Relaxed structures from a DFT study of Mg at the Σ17 (410)[001] symmetric tilt grain boundary in fcc Cu

They can include metastable forms and reference structures, such as a clean host or a free molecule. Learned potentials proposed many of the starting structures, and made any amorphous part.

A bicrystal and its third vector (Cu161Mg), relaxed in r2SCAN:
162
Lattice="5.3635 -7.3714 -0.0001 5.3635 7.3714 -0.0001 -0.0003 0 24.0433" pbc="T T T"
Cu 7.158 -4.217 0.003
Cu 1.793 -2.367 -0.001
Cu 5.369 -2.369 -0.001
Cu 8.945 -2.367 -0.002
Cu 3.582 -0.564 -0.001
Cu 7.156 -0.565 -0.001
Cu 5.369 3.155 -0.001
Cu 5.369 6.808 -0.001
Cu 5.366 -5.795 1.154
Cu 3.582 1.576 1.155
Cu 7.155 1.575 1.154
Cu 1.793 -0.208 1.535
Cu 5.369 -0.21 1.535
Cu 8.943 -0.21 1.534
Cu 3.58 -2.048 1.857
Cu 7.156 -2.048 1.857
Cu 5.369 5.325 1.856
Cu 5.367 -3.663 2.199
Cu 3.582 3.709 2.2
Cu 7.155 3.709 2.2
Cu 1.792 2.004 2.741
Cu 5.368 2.002 2.745
Cu 8.942 2.003 2.744
Cu 5.368 -7.181 3.212
Cu 3.581 0.188 3.214
Cu 7.155 0.188 3.215
Cu 1.794 -1.554 3.624
Cu 5.367 -1.556 3.625
Cu 8.942 -1.553 3.624
Cu 3.58 -3.256 4.036
Cu 7.155 -3.256 4.036
Cu 5.368 4.117 4.035
Cu 5.368 -4.97 4.449
Cu 3.579 2.399 4.45
Cu 7.155 2.399 4.45
Cu 1.793 0.65 4.907
Cu 5.367 0.643 4.91
Cu 8.942 0.65 4.909
Cu 3.581 -1.106 5.371
Cu 7.153 -1.105 5.371
Cu 5.368 6.273 5.363
Cu 5.368 -2.833 5.801
Cu 3.578 4.541 5.793
Cu 7.157 4.541 5.793
Cu 3.578 -4.548 6.206
Cu 7.158 -4.549 6.205
Cu 5.367 2.816 6.198
Cu 5.368 -6.269 6.627
Cu 3.583 1.092 6.628
Cu 7.151 1.092 6.629
Cu 1.792 -0.65 7.079
Cu 5.367 -0.664 7.093
Cu 8.943 -0.649 7.078
Cu 5.367 4.962 7.524
Cu 3.577 -2.411 7.555
Cu 7.159 -2.41 7.554
Cu 5.368 -4.119 7.972
Cu 3.593 3.242 7.963
Cu 7.141 3.242 7.963
Cu 5.367 1.534 8.381
Cu 1.798 1.551 8.371
Cu 8.937 1.552 8.372
Cu 3.576 -0.203 8.781
Cu 7.159 -0.202 8.782
Cu 5.367 7.181 8.773
Cu 1.757 -2.001 9.228
Cu 8.977 -1.999 9.226
Cu 5.369 -2.019 9.284
Cu 3.54 -3.717 9.799
Cu 7.197 -3.717 9.799
Cu 5.364 3.66 9.815
Cu 5.368 -5.323 10.137
Cu 3.601 2.015 10.146
Cu 7.132 2.018 10.147
Cu 1.778 0.225 10.461
Cu 5.368 0.16 10.479
Cu 8.957 0.227 10.461
Cu 3.484 -1.561 10.841
Cu 7.254 -1.563 10.843
Cu 5.365 5.807 10.862
Cu 5.368 -6.783 12.02
Mg 5.367 -3.118 12.02
Cu 3.587 0.537 12.021
Cu 7.148 0.537 12.021
Cu 1.855 2.314 12.02
Cu 5.367 2.34 12.021
Cu 8.879 2.314 12.02
Cu 3.594 4.197 12.028
Cu 7.142 4.197 12.008
Cu 3.48 -1.562 13.199
Cu 7.252 -1.561 13.201
Cu 5.373 5.807 13.18
Cu 1.778 0.229 13.581
Cu 5.367 0.161 13.563
Cu 8.958 0.226 13.579
Cu 5.367 -5.321 13.903
Cu 3.602 2.018 13.895
Cu 7.134 2.017 13.895
Cu 3.539 -3.716 14.243
Cu 7.196 -3.716 14.241
Cu 5.369 3.661 14.226
Cu 1.759 -1.998 14.817
Cu 5.367 -2.017 14.757
Cu 8.978 -1.999 14.813
Cu 3.576 -0.2 15.26
Cu 7.16 -0.2 15.259
Cu 5.368 7.183 15.267
Cu 5.368 1.536 15.661
Cu 1.798 1.553 15.67
Cu 8.938 1.552 15.669
Cu 5.367 -4.118 16.069
Cu 3.593 3.244 16.079
Cu 7.143 3.244 16.079
Cu 3.577 -2.409 16.487
Cu 7.159 -2.409 16.485
Cu 5.368 4.963 16.517
Cu 5.368 -0.661 16.947
Cu 1.793 -0.648 16.964
Cu 8.944 -0.649 16.963
Cu 5.368 -6.269 17.415
Cu 3.583 1.094 17.413
Cu 7.153 1.094 17.413
Cu 3.579 -4.547 17.836
Cu 7.157 -4.546 17.836
Cu 5.368 2.817 17.843
Cu 5.368 -2.83 18.241
Cu 3.579 4.542 18.248
Cu 7.157 4.542 18.248
Cu 3.582 -1.103 18.671
Cu 7.155 -1.104 18.67
Cu 5.369 6.275 18.68
Cu 5.369 0.645 19.131
Cu 1.793 0.652 19.134
Cu 8.943 0.651 19.134
Cu 5.368 -4.969 19.592
Cu 3.58 2.401 19.591
Cu 7.156 2.4 19.592
Cu 3.581 -3.255 20.006
Cu 7.155 -3.254 20.005
Cu 5.369 4.118 20.006
Cu 1.794 -1.552 20.418
Cu 5.368 -1.555 20.416
Cu 8.944 -1.553 20.417
Cu 5.368 -7.179 20.83
Cu 3.582 0.19 20.827
Cu 7.155 0.189 20.826
Cu 1.794 2.005 21.299
Cu 5.369 2.003 21.296
Cu 8.944 2.004 21.299
Cu 5.369 -3.662 21.843
Cu 3.582 3.71 21.84
Cu 7.156 3.709 21.841
Cu 3.58 -2.048 22.185
Cu 7.157 -2.047 22.184
Cu 5.369 5.326 22.184
Cu 1.794 -0.207 22.506
Cu 5.368 -0.21 22.506
Cu 8.944 -0.208 22.507
Cu 5.37 -5.795 22.888
Cu 3.582 1.577 22.888
Cu 7.156 1.574 22.887
Cu 3.579 -4.217 24.035

A bicrystal and its third vector (Cu53Mg), relaxed in r2SCAN:
54
Lattice="3.5757 0 0 -1.7878 7.3714 0.0001 0 0.0002 24.1115" pbc="T T T"
Cu 1.791 3.169 -0.002
Cu 0.003 5.018 0
Cu 1.791 6.823 0
Cu 0.003 1.591 1.154
Cu 0.003 7.176 1.537
Cu 1.791 5.338 1.857
Cu 0.003 3.722 2.202
Cu 1.791 2.017 2.742
Cu 0.003 0.203 3.214
Cu 0.003 5.83 3.626
Cu 1.791 4.128 4.035
Cu 0.003 2.412 4.447
Cu 1.791 0.659 4.907
Cu 1.791 6.277 5.367
Cu 0.003 4.545 5.793
Cu 1.791 2.824 6.203
Cu 0.003 1.1 6.624
Cu 0.003 6.718 7.075
Cu 1.791 4.956 7.54
Cu 0.003 3.239 7.968
Cu 1.791 1.541 8.374
Cu 1.791 7.17 8.764
Cu 0.003 5.366 9.24
Cu 1.791 3.653 9.801
Cu 0.003 2.003 10.148
Cu 1.791 0.201 10.465
Cu 1.791 5.847 10.844
Cu 0.003 0.539 12.056
Cu 1.791 2.233 12.056
Mg 0.003 4.215 12.055
Cu 1.791 5.847 13.267
Cu 1.791 0.201 13.646
Cu 0.003 2.003 13.963
Cu 1.791 3.653 14.31
Cu 0.003 5.366 14.872
Cu 1.791 7.17 15.347
Cu 1.791 1.541 15.737
Cu 0.003 3.239 16.143
Cu 1.791 4.956 16.571
Cu 0.003 6.718 17.036
Cu 0.003 1.1 17.487
Cu 1.791 2.823 17.908
Cu 0.003 4.545 18.318
Cu 1.791 6.276 18.745
Cu 1.791 0.658 19.204
Cu 0.003 2.412 19.665
Cu 1.791 4.128 20.076
Cu 0.003 5.829 20.486
Cu 0.003 0.203 20.897
Cu 1.791 2.016 21.369
Cu 0.003 3.722 21.91
Cu 1.791 5.338 22.255
Cu 0.003 7.176 22.574
Cu 0.003 1.59 22.957
